Relaxed structures from a DFT study of an O vacancy near the interface of amorphous HfO2 on amorphous InGaZn4O7

They can include metastable forms and reference structures, such as a clean host or a free molecule. Learned potentials proposed many of the starting structures, and made any amorphous part.

A reaction's end (Ga11HHf40In11O156Zn44, charge +1), relaxed in r2SCAN:
263
Lattice="11 0 0 0 11 0 0 0 26.5684" pbc="T T T"
O 4.388 8.627 0.118
O 2.955 6.474 0.637
O 10.955 7.128 0.555
In 1.496 2.519 0.845
O 6.772 8.974 0.904
O 9.711 9.503 0.884
Zn 0.147 10.797 1.044
Zn 7.333 7.113 1.11
O 6.172 5.552 1.32
Zn 5.899 1.804 1.438
Zn 2.852 8.37 1.421
O 1.301 4.481 1.466
O 1.857 9.971 1.455
O 5.179 10.984 1.534
In 7.982 10.517 1.588
O 10.862 1.579 2.017
Zn 4.411 5.999 1.951
Zn 3.326 0.052 2.137
Zn 10.156 7.925 2.177
O 7.791 1.441 2.326
O 2.629 1.851 2.475
Zn 5.537 9.136 2.491
O 5.401 3.242 2.607
O 8.903 4.12 2.66
Zn 6.93 4.363 2.684
Ga 9.3 2.356 2.766
O 8.415 7.245 2.782
O 4.234 7.797 2.844
Zn 1.454 5.157 3.224
O 3.437 5.414 3.601
O 0.099 6.487 3.648
O 7.043 9.94 3.58
Zn 0.98 1.82 3.71
In 3.724 3.208 3.742
O 10.25 9.154 3.909
O 3.979 10.556 3.995
In 9.046 5.691 4.112
Zn 5.777 0.223 4.361
O 1.707 3.506 4.444
Zn 8.195 8.653 4.433
O 9.946 1.858 4.509
O 7.099 4.849 4.621
Ga 3.631 7.052 4.552
O 2.182 8.324 4.554
Zn 10.118 10.921 4.704
Ga 0.394 7.932 4.761
O 5.011 2.031 5.029
O 1.252 0.274 5.082
Ga 2.721 10.008 5.146
Zn 6.351 3.331 5.439
O 8.268 7.172 5.668
O 5.041 7.351 5.69
Zn 1.028 4.649 5.929
O 10.037 4.927 5.856
Zn 9.538 3.04 6.093
Zn 6.523 6.114 6.068
O 8.896 10.374 6.112
O 2.342 6.049 6.292
O 5.997 10.82 6.375
Ga 1.155 1.315 6.637
O 0.079 7.909 6.566
O 7.748 2.381 6.737
Zn 5.359 8.961 6.701
Zn 4.652 1.265 6.755
Ga 7.676 0.464 6.934
O 0.427 2.953 6.937
O 5.339 4.469 6.864
O 3.279 9.465 6.857
In 9.472 6.533 7.311
O 2.831 1.107 7.389
Zn 10.185 9.528 7.361
Zn 3.698 5.261 7.45
Zn 1.966 7.607 7.543
O 0.115 0.244 7.726
O 7.645 5.446 7.935
O 6.356 8.299 8.295
In 6.58 3.583 8.374
Ga 2.638 10.417 8.429
O 5.205 1.974 8.506
Zn 0.617 3.826 8.73
O 10.702 5.534 8.723
O 9.408 8.343 8.749
O 7.683 0.214 8.756
O 3.502 6.855 8.837
O 1.472 9.024 8.848
O 2.585 4.101 8.887
Zn 3.292 2.308 9.174
Zn 4.638 8.334 9.379
Ga 0.219 0.881 9.463
In 6.734 6.394 9.527
O 4.191 10.221 9.53
Zn 5.753 0.465 9.561
O 2.032 0.726 9.819
In 7.711 9.279 9.781
O 10.672 2.551 9.864
O 5.336 4.843 10.016
In 10.954 8.894 10.315
O 7.339 3.035 10.385
In 3.266 5.465 10.416
O 10.085 10.827 10.402
Zn 8.243 1.265 10.458
Ga 10.295 5.873 10.455
O 8.433 6.088 10.823
O 6.072 7.913 10.778
O 4.001 2.078 11.055
O 0.55 7.059 11.1
O 6.834 10.925 11.11
Zn 5.539 3.323 11.323
Zn 8.406 4.206 11.51
O 8.926 8.811 11.491
In 3.32 10.95 11.471
O 10.381 4.501 11.723
Zn 10.701 2.564 11.845
O 1.569 9.776 11.919
O 2.234 4.584 12.086
O 3.728 6.747 12.125
Zn 2.126 7.952 12.171
O 9.027 1.512 12.329
Zn 2.661 2.695 12.298
Zn 9.376 10.537 12.272
Ga 5.179 7.853 12.434
O 4.523 9.524 12.403
Zn 8.327 7.301 12.51
Zn 6.131 10.663 12.895
O 1.061 1.744 12.957
Zn 0.495 5.494 13.064
O 5.199 3.978 13.173
O 4.472 0.798 13.4
O 8.066 4.394 13.436
O 6.553 7.137 13.427
Zn 3.444 5.135 13.567
H 7.51 3.625 13.694
Zn 1.003 10.807 13.689
O 9.613 6.638 13.827
O 1.433 7.145 13.774
Ga 7.96 1.766 13.91
O 10.203 9.926 13.913
Zn 6.289 5.29 14.029
O 3.028 2.972 14.311
O 7.125 9.743 14.308
Zn 10.768 8.098 14.359
O 10.919 4.229 14.607
Hf 4.89 2.331 14.72
Zn 4.138 10.298 14.743
O 4.534 8.298 14.799
O 2.225 9.798 14.888
Hf 1.155 2.675 14.987
O 9.303 1.44 15.163
Hf 9.27 5.255 15.313
O 3.112 5.746 15.39
Hf 2.618 7.736 15.418
Hf 8.781 10.282 15.455
O 0.934 0.877 15.633
O 7.249 5.944 15.612
Hf 6.503 7.91 15.574
O 5.116 3.886 16.02
O 4.828 0.825 16.083
O 8.481 8.334 16.11
O 8.178 3.764 16.155
O 0.687 7.951 16.156
O 7.581 0.452 16.618
O 10.286 9.973 16.719
O 1.892 3.334 16.756
Hf 1.339 10.284 16.9
O 5.365 6.63 17.017
O 9.804 6.021 17.052
O 5.903 9.16 17.065
Hf 8.767 2.103 17.185
Hf 3.391 4.707 17.153
O 2.941 8.834 17.168
Hf 6.624 4.753 17.375
Hf 10.184 7.982 17.531
Hf 5.871 0.131 17.733
O 10.267 3.534 18.011
O 1.957 0.725 18.097
Hf 4.477 7.988 18.213
O 10.155 1.053 18.31
O 7.271 2.879 18.299
O 2.959 6.304 18.312
Hf 0.914 2.333 18.508
O 4.905 4.319 18.49
O 7.706 5.852 18.711
O 0.493 9.296 18.676
O 8.809 8.686 18.931
O 4.708 9.946 19.004
O 7.465 0.292 19.084
O 5.117 1.551 19.241
O 2.316 3.866 19.172
Hf 9.584 5.129 19.162
O 0.176 6.702 19.175
Hf 9.338 10.644 19.594
O 5.638 7.455 19.842
Hf 4.196 3.297 20.095
Hf 1.795 5.707 20.086
Hf 7.212 2.039 20.336
Hf 7.673 7.724 20.3
O 8.657 3.661 20.366
O 0.626 2.057 20.503
Hf 1.145 8.918 20.481
Hf 4.386 0.049 20.604
O 2.729 7.596 20.637
O 2.421 10.433 20.638
O 10.937 4.693 20.751
O 8.979 1.164 20.866
O 8.959 6.415 20.94
O 5.905 3.483 21.105
O 10.865 10.42 21.059
O 3.355 1.763 21.195
O 3.53 5.002 21.205
O 8.35 9.547 21.297
O 6.173 0.581 21.483
Hf 10.004 2.788 21.58
Hf 4.697 7.411 21.689
Hf 1.591 0.854 21.883
O 4.729 9.48 21.894
O 10.957 7.994 22.041
O 6.718 8.004 22.166
O 1.389 5.936 22.317
Hf 10.187 5.931 22.485
O 7.847 2.583 22.672
O 5.728 5.915 22.651
Hf 6.618 10.055 22.72
O 1.677 3.177 22.905
Hf 9.914 9.903 22.873
O 10.828 1.182 22.976
Hf 6.519 4.101 22.99
O 1.562 9.728 22.999
Hf 2.887 4.627 23.136
O 10.281 3.978 23.223
O 3.57 7.355 23.37
O 8.257 5.511 23.451
Hf 1.533 7.705 23.468
O 4.593 3.497 23.627
O 8.295 10.919 23.567
O 2.425 0.969 23.787
O 8.846 8.291 23.785
Hf 7.107 7.107 24.11
O 5.718 0.628 24.257
Hf 0.483 2.498 24.526
O 10.945 6.744 24.477
O 6.073 8.927 24.504
Hf 7.74 1.527 24.663
O 2.433 5.702 24.821
O 10.762 9.722 24.778
Hf 4.066 1.895 24.87
Zn 9.104 4.185 24.916
O 7.157 3.594 24.983
Hf 1.837 10.442 25.012
O 9.519 2.126 25.144
O 5.6 6.135 25.259
O 2.127 8.425 25.289
O 2.368 2.957 25.548
Hf 3.905 7.17 25.461
O 10.949 4.145 25.746
Hf 9.848 8.122 25.655
O 3.654 0.051 25.806
O 8.19 7.017 25.916
O 0.816 0.911 26.048
Hf 5.555 10.202 26.071
O 7.282 0.409 26.326
Zn 5.893 4.417 26.277
O 5.079 2.632 26.409
Hf 1.089 5.656 26.404

A reaction's end (Ga11HHf40In11O156Zn44, charge +1), relaxed in r2SCAN:
263
Lattice="11 0 0 0 11 0 0 0 26.5684" pbc="T T T"
O 4.41 8.602 0.076
O 2.966 6.449 0.623
O 10.947 7.123 0.555
In 1.478 2.557 0.835
O 6.757 8.974 0.931
O 9.708 9.502 0.891
Zn 0.113 10.825 1.05
Zn 7.327 7.12 1.128
O 1.899 10.001 1.179
O 6.165 5.559 1.304
Zn 2.881 8.375 1.403
Zn 5.884 1.81 1.462
O 1.276 4.507 1.461
O 5.184 10.987 1.5
In 7.971 10.513 1.61
O 10.839 1.598 2.001
Zn 4.41 5.993 1.974
Zn 3.318 0.072 2.064
Zn 10.14 7.915 2.193
O 7.777 1.459 2.285
O 2.612 1.855 2.447
Zn 5.515 9.152 2.535
O 5.354 3.272 2.572
O 8.868 4.14 2.668
Zn 6.894 4.376 2.705
Ga 9.274 2.378 2.764
O 8.393 7.267 2.794
O 4.205 7.802 2.835
Zn 1.435 5.18 3.223
O 3.421 5.419 3.599
O 0.072 6.505 3.641
O 7.02 9.971 3.593
Zn 0.958 1.841 3.691
In 3.702 3.214 3.75
O 10.242 9.175 3.903
O 3.96 10.561 3.926
In 9.007 5.714 4.13
Zn 5.74 0.241 4.391
O 1.679 3.522 4.424
O 9.924 1.876 4.497
O 2.158 8.345 4.515
Zn 8.177 8.698 4.475
O 7.053 4.888 4.627
Ga 3.59 7.04 4.59
Zn 10.109 10.943 4.7
Ga 0.376 7.946 4.763
O 1.251 0.297 5.04
O 4.996 2.055 5.032
Ga 2.715 10.025 5.105
Zn 6.337 3.364 5.475
O 8.239 7.198 5.684
O 5.028 7.389 5.688
Zn 1.013 4.682 5.912
O 10.015 4.954 5.865
Zn 9.527 3.059 6.09
Zn 6.49 6.143 6.11
O 8.855 10.377 6.08
O 2.36 6.079 6.247
O 5.962 10.847 6.398
Ga 1.166 1.348 6.592
O 0.074 7.917 6.572
O 7.733 2.415 6.731
Zn 5.335 8.974 6.748
Zn 4.667 1.344 6.795
O 3.257 9.474 6.821
Ga 7.658 0.498 6.91
O 0.424 2.978 6.916
O 5.32 4.49 6.894
In 9.425 6.549 7.333
Zn 10.16 9.542 7.318
O 2.83 1.126 7.365
Zn 3.674 5.281 7.475
Zn 1.961 7.651 7.52
O 0.111 0.254 7.66
O 7.585 5.546 8.025
In 6.592 3.65 8.411
O 6.314 8.335 8.392
Ga 2.64 10.453 8.369
O 5.169 2.043 8.578
O 7.681 0.275 8.735
Zn 0.575 3.842 8.707
O 10.653 5.544 8.739
O 9.396 8.386 8.74
O 3.441 6.885 8.828
O 1.486 9.077 8.851
O 2.54 4.105 8.95
Zn 3.287 2.334 9.235
Ga 0.198 0.894 9.385
Zn 4.584 8.337 9.44
O 4.175 10.248 9.528
Zn 5.758 0.514 9.587
In 6.676 6.479 9.679
O 2.01 0.804 9.798
O 10.541 2.538 9.782
In 7.714 9.343 9.767
O 5.266 4.921 10.105
In 10.931 8.893 10.26
Zn 8.332 1.369 10.365
In 3.193 5.535 10.438
O 10.092 10.85 10.376
O 7.309 3.083 10.466
Ga 10.26 5.874 10.473
O 8.408 6.101 10.921
O 5.925 8.083 10.948
O 6.92 0.016 11.095
O 0.53 7.065 11.079
O 4.075 1.937 11.264
Zn 5.471 3.396 11.319
In 3.24 10.87 11.375
O 8.909 8.854 11.512
Zn 8.406 4.226 11.617
Zn 10.767 2.567 11.729
O 10.412 4.495 11.723
O 1.531 9.74 11.929
O 2.272 4.598 12.192
O 3.686 6.869 12.192
Zn 1.993 7.892 12.195
Zn 9.447 10.588 12.244
O 9.107 1.555 12.343
Zn 2.627 2.702 12.278
Zn 8.33 7.352 12.551
Ga 5.095 7.997 12.673
H 6.549 1.859 12.759
O 4.596 9.94 12.791
Zn 6.508 10.483 12.838
O 1.022 1.728 12.93
Zn 0.52 5.391 13.108
O 5.169 3.989 13.267
O 6.568 7.052 13.439
Zn 3.561 5.262 13.543
O 8.2 4.063 13.572
O 6.623 1.598 13.694
Zn 1.04 10.734 13.678
O 1.365 7.077 13.831
Ga 8.509 2.289 13.947
Zn 6.558 5.138 13.921
O 9.564 6.582 13.899
O 10.194 9.914 13.919
O 3.084 2.572 14.281
O 7.183 9.565 14.335
Zn 10.711 8.059 14.386
O 10.941 4.136 14.634
O 4.54 8.111 14.7
Hf 4.936 2.426 14.818
Zn 4.191 10.122 14.816
O 2.262 9.68 14.872
Hf 1.164 2.546 14.968
O 9.449 1.502 15.272
Hf 9.307 5.167 15.355
O 3.103 5.649 15.415
Hf 2.574 7.636 15.445
Hf 8.789 10.291 15.431
O 0.979 0.74 15.574
O 7.298 5.85 15.631
Hf 6.572 7.805 15.55
O 4.817 0.68 15.878
O 5.111 3.79 16.143
O 8.501 8.311 16.136
O 8.176 3.678 16.23
O 0.676 7.941 16.197
O 7.509 0.536 16.448
O 1.915 3.244 16.718
O 10.255 9.955 16.712
Hf 1.339 10.216 16.893
O 5.432 6.608 17.026
O 5.877 9.155 16.953
O 9.831 5.977 17.091
Hf 3.367 4.658 17.217
O 2.963 8.79 17.159
Hf 8.731 2.036 17.337
Hf 6.667 4.774 17.453
Hf 10.146 7.963 17.544
Hf 5.881 0.116 17.657
O 1.999 0.665 18.054
O 10.282 3.49 18.078
Hf 4.521 7.963 18.192
O 10.239 1.007 18.298
O 2.966 6.301 18.292
O 7.304 2.984 18.425
Hf 0.954 2.276 18.493
O 4.922 4.353 18.536
O 0.429 9.313 18.69
O 7.747 5.888 18.76
O 7.598 0.436 18.901
O 8.774 8.696 18.919
O 4.804 9.91 18.962
O 5.092 1.519 19.141
O 2.358 3.848 19.115
Hf 9.633 5.113 19.201
O 0.209 6.727 19.213
Hf 9.407 10.614 19.602
O 5.657 7.444 19.833
Hf 4.223 3.255 20.1
Hf 1.825 5.679 20.105
Hf 7.699 7.697 20.31
Hf 7.278 2.065 20.397
O 0.729 1.995 20.485
O 8.716 3.691 20.457
Hf 1.153 8.859 20.463
Hf 4.412 0.013 20.555
O 2.758 7.562 20.641
O 2.454 10.368 20.615
O 0.028 4.648 20.718
O 9.056 1.178 20.833
O 9.021 6.419 20.96
O 5.914 3.468 21.105
O 10.915 10.39 21.07
O 3.413 1.703 21.219
O 3.514 4.929 21.207
O 8.386 9.553 21.268
O 6.229 0.53 21.374
Hf 10.142 2.777 21.558
Hf 4.722 7.417 21.689
Hf 1.645 0.772 21.919
O 4.754 9.482 21.879
O 0 7.991 22.05
O 6.749 8.012 22.159
O 1.406 5.919 22.324
Hf 10.197 5.935 22.541
O 5.762 5.909 22.595
O 7.781 2.527 22.656
Hf 6.643 10.061 22.708
O 10.851 1.16 22.944
O 1.667 3.131 22.866
Hf 9.954 9.887 22.888
Hf 6.532 4.097 23.009
O 1.611 9.725 23.04
Hf 2.873 4.58 23.141
O 10.295 3.97 23.201
O 3.608 7.362 23.374
O 8.276 5.499 23.47
Hf 1.573 7.698 23.475
O 8.327 10.902 23.547
O 4.605 3.491 23.618
O 8.897 8.259 23.761
O 2.384 0.959 23.85
Hf 7.134 7.11 24.109
O 5.75 0.613 24.198
Hf 0.518 2.444 24.522
O 10.959 6.731 24.481
O 6.125 8.925 24.486
Hf 7.749 1.506 24.653
O 2.442 5.688 24.8
O 10.778 9.726 24.797
Hf 4.089 1.883 24.863
Zn 9.142 4.141 24.92
O 7.193 3.58 24.983
O 9.543 2.102 25.103
Hf 1.87 10.409 25.127
O 5.627 6.096 25.214
O 2.123 8.368 25.31
O 2.407 2.961 25.533
Hf 3.929 7.124 25.46
O 10.992 4.116 25.729
Hf 9.859 8.129 25.674
O 3.714 0.044 25.783
O 8.183 7.057 25.921
O 0.82 0.93 26.058
Hf 5.594 10.178 26.069
O 7.324 0.36 26.291
Zn 5.928 4.4 26.289
O 5.128 2.603 26.379
Hf 1.097 5.669 26.392

A reaction's end (Ga11HHf40In11O156Zn44, charge +1), relaxed in r2SCAN:
263
Lattice="11 0 0 0 11 0 0 0 26.5684" pbc="T T T"
O 4.384 8.628 0.151
O 10.955 7.12 0.553
O 2.955 6.478 0.667
In 1.484 2.505 0.855
O 6.78 8.969 0.902
O 9.72 9.496 0.872
Zn 7.347 7.108 1.112
Zn 0.162 10.782 1.052
O 6.184 5.548 1.314
Zn 5.91 1.796 1.429
O 1.298 4.468 1.481
Zn 2.858 8.362 1.465
O 1.863 9.962 1.491
O 5.178 10.98 1.534
In 7.993 10.511 1.582
O 10.869 1.564 2.022
Zn 4.431 6 1.965
Zn 3.332 0.047 2.16
Zn 10.175 7.924 2.178
O 7.804 1.436 2.319
O 2.638 1.848 2.48
Zn 5.547 9.127 2.491
O 5.411 3.243 2.584
O 8.918 4.117 2.658
Zn 6.944 4.361 2.68
Ga 9.31 2.352 2.765
O 8.434 7.243 2.779
O 4.252 7.788 2.872
Zn 1.481 5.158 3.23
O 3.462 5.405 3.61
O 7.059 9.936 3.568
Zn 0.996 1.824 3.718
In 3.746 3.2 3.737
O 0.121 6.486 3.654
O 10.273 9.15 3.904
O 3.997 10.555 4.01
In 9.066 5.689 4.11
Zn 5.799 0.213 4.36
O 1.732 3.506 4.448
Zn 8.213 8.655 4.427
O 9.97 1.859 4.503
O 7.116 4.858 4.612
Ga 3.642 7.036 4.585
O 2.201 8.326 4.569
Zn 10.152 10.922 4.689
Ga 0.414 7.933 4.767
O 5.043 2.029 5.016
O 1.278 0.272 5.082
Ga 2.744 10.005 5.165
Zn 6.38 3.333 5.43
O 8.289 7.175 5.663
O 5.06 7.353 5.713
Zn 1.056 4.652 5.924
O 10.062 4.929 5.861
Zn 9.574 3.035 6.09
Zn 6.544 6.117 6.076
O 8.908 10.386 6.081
O 2.379 6.062 6.267
O 6.015 10.804 6.369
Ga 1.194 1.307 6.642
O 0.102 7.916 6.576
Zn 4.683 1.264 6.745
O 7.779 2.389 6.713
Zn 5.378 8.952 6.742
Ga 7.689 0.472 6.917
O 0.458 2.944 6.928
O 5.38 4.476 6.851
O 3.291 9.454 6.883
In 9.482 6.531 7.309
Zn 10.167 9.534 7.33
O 2.87 1.096 7.394
Zn 3.729 5.254 7.429
Zn 2.025 7.633 7.523
O 0.174 0.205 7.721
O 7.653 5.492 7.969
In 6.631 3.603 8.359
O 6.359 8.3 8.357
O 5.259 1.986 8.471
Ga 2.675 10.416 8.468
O 7.727 0.217 8.727
Zn 0.676 3.844 8.714
O 10.705 5.533 8.735
O 9.387 8.339 8.722
O 2.637 4.113 8.839
O 3.561 6.855 8.812
O 1.542 8.989 8.898
Zn 3.34 2.324 9.162
Zn 4.646 8.335 9.447
Ga 0.273 0.867 9.452
Zn 5.777 0.526 9.605
In 6.737 6.417 9.595
O 4.229 10.224 9.582
O 2.075 0.734 9.828
O 10.727 2.547 9.82
In 7.69 9.304 9.804
O 5.384 4.839 10.052
In 10.915 8.848 10.223
O 7.409 3.034 10.326
O 10.134 10.779 10.349
Zn 8.327 1.276 10.384
In 3.35 5.49 10.394
Ga 10.256 5.865 10.452
O 8.406 6.043 10.896
O 6.044 7.939 10.882
O 4.105 2.058 10.997
O 0.455 7.082 11.148
O 6.917 10.957 11.087
Zn 5.619 3.276 11.297
O 8.892 8.781 11.504
In 3.386 10.972 11.512
Zn 8.438 4.147 11.556
O 10.404 4.504 11.723
Zn 10.815 2.586 11.782
O 2.372 4.55 11.964
O 1.638 9.844 11.977
O 3.657 6.931 12.101
O 9.177 1.506 12.216
Zn 2.003 7.992 12.159
Zn 9.439 10.523 12.211
Zn 2.792 2.682 12.347
Zn 8.175 7.304 12.549
Ga 5.137 7.979 12.581
O 4.791 9.793 12.616
O 1.095 1.845 12.993
Zn 6.484 10.882 13.002
Zn 0.174 5.608 13.133
O 5.558 3.678 13.227
O 3.847 1.013 13.438
H 7.122 3.848 13.44
O 8.121 3.828 13.481
O 6.396 6.944 13.485
Zn 2.939 5.449 13.553
Zn 1.04 10.889 13.69
Ga 8.097 1.864 13.757
O 1.398 7.075 13.778
O 9.514 6.633 13.868
O 10.23 9.954 13.878
O 7.192 9.515 14.286
O 2.964 3.304 14.36
Zn 5.816 5.244 14.405
Zn 10.707 8.12 14.376
Zn 4.132 10.324 14.603
Hf 4.725 2.348 14.664
O 10.856 4.292 14.664
O 4.513 8.299 14.776
O 2.203 9.812 14.913
Hf 1.119 2.755 14.975
O 9.307 1.515 15.173
Hf 9.212 5.267 15.438
O 3.128 5.853 15.424
Hf 8.766 10.33 15.38
Hf 2.587 7.83 15.471
O 0.972 0.938 15.622
O 7.244 5.93 15.645
Hf 6.533 7.916 15.56
O 5.116 3.993 15.93
O 4.843 0.814 16.01
O 0.639 7.941 16.143
O 8.509 8.345 16.135
O 8.154 3.78 16.251
O 7.554 0.446 16.562
O 10.274 10.018 16.627
O 1.852 3.393 16.781
Hf 1.312 10.368 16.904
O 5.344 6.601 17.044
O 5.881 9.149 17.037
Hf 3.365 4.747 17.149
Hf 8.739 2.072 17.196
O 9.806 6.051 17.154
O 2.886 8.842 17.228
Hf 6.605 4.738 17.44
Hf 10.138 8.059 17.515
Hf 5.858 0.129 17.698
O 10.238 3.55 18.046
O 1.968 0.782 18.094
Hf 4.476 7.977 18.221
O 10.161 1.058 18.289
O 7.231 2.857 18.323
O 2.957 6.304 18.339
Hf 0.898 2.375 18.521
O 4.859 4.239 18.453
O 0.358 9.436 18.659
O 7.669 5.832 18.756
O 8.759 8.697 18.928
O 7.484 0.306 19.028
O 4.729 9.93 18.983
O 5.086 1.523 19.227
O 2.296 3.865 19.213
Hf 9.558 5.136 19.209
O 0.263 6.879 19.302
Hf 9.358 10.64 19.581
O 5.631 7.457 19.847
Hf 4.164 3.256 20.102
Hf 1.81 5.709 20.127
Hf 7.196 2.013 20.331
Hf 7.66 7.741 20.326
O 8.643 3.662 20.373
Hf 1.073 8.82 20.406
O 0.617 2.038 20.515
Hf 4.347 0.006 20.58
O 2.386 10.36 20.573
O 10.937 4.706 20.741
O 2.736 7.603 20.653
O 8.977 1.152 20.851
O 8.965 6.431 20.947
O 5.885 3.456 21.097
O 10.867 10.38 21.067
O 3.322 1.713 21.19
O 3.558 5.02 21.198
O 8.345 9.544 21.294
O 6.152 0.551 21.45
Hf 9.997 2.77 21.584
Hf 4.682 7.404 21.692
Hf 1.567 0.761 21.853
O 4.694 9.472 21.907
O 10.946 8.005 22.063
O 6.697 8.017 22.18
O 1.393 5.952 22.323
Hf 10.192 5.931 22.502
O 5.738 5.906 22.646
O 7.845 2.562 22.659
Hf 6.573 10.071 22.744
Hf 9.879 9.886 22.865
O 10.827 1.183 22.953
O 1.718 3.261 22.956
Hf 6.531 4.09 22.977
O 1.62 9.739 23.003
O 10.288 3.972 23.212
Hf 2.94 4.688 23.154
O 8.262 5.507 23.446
O 3.561 7.295 23.376
Hf 1.533 7.728 23.467
O 4.615 3.495 23.63
O 8.276 10.908 23.569
O 2.367 1.004 23.786
O 8.832 8.279 23.787
Hf 7.097 7.096 24.111
O 5.718 0.602 24.235
Hf 0.527 2.489 24.504
O 10.95 6.738 24.473
O 6.042 8.904 24.519
Hf 7.747 1.526 24.669
O 10.774 9.691 24.747
Hf 4.058 1.898 24.861
Zn 9.127 4.163 24.913
O 2.448 5.687 24.868
O 7.174 3.594 24.971
Hf 1.839 10.445 25.007
O 9.534 2.112 25.115
O 5.589 6.126 25.262
O 2.142 8.427 25.287
Hf 3.901 7.174 25.487
O 2.392 2.93 25.588
O 10.972 4.123 25.744
Hf 9.847 8.11 25.652
O 3.657 0.043 25.779
O 8.19 7.004 25.913
O 0.813 0.893 26.051
Hf 5.551 10.194 26.078
O 7.279 0.405 26.323
Zn 5.903 4.41 26.27
O 5.111 2.609 26.382
Hf 1.093 5.641 26.422
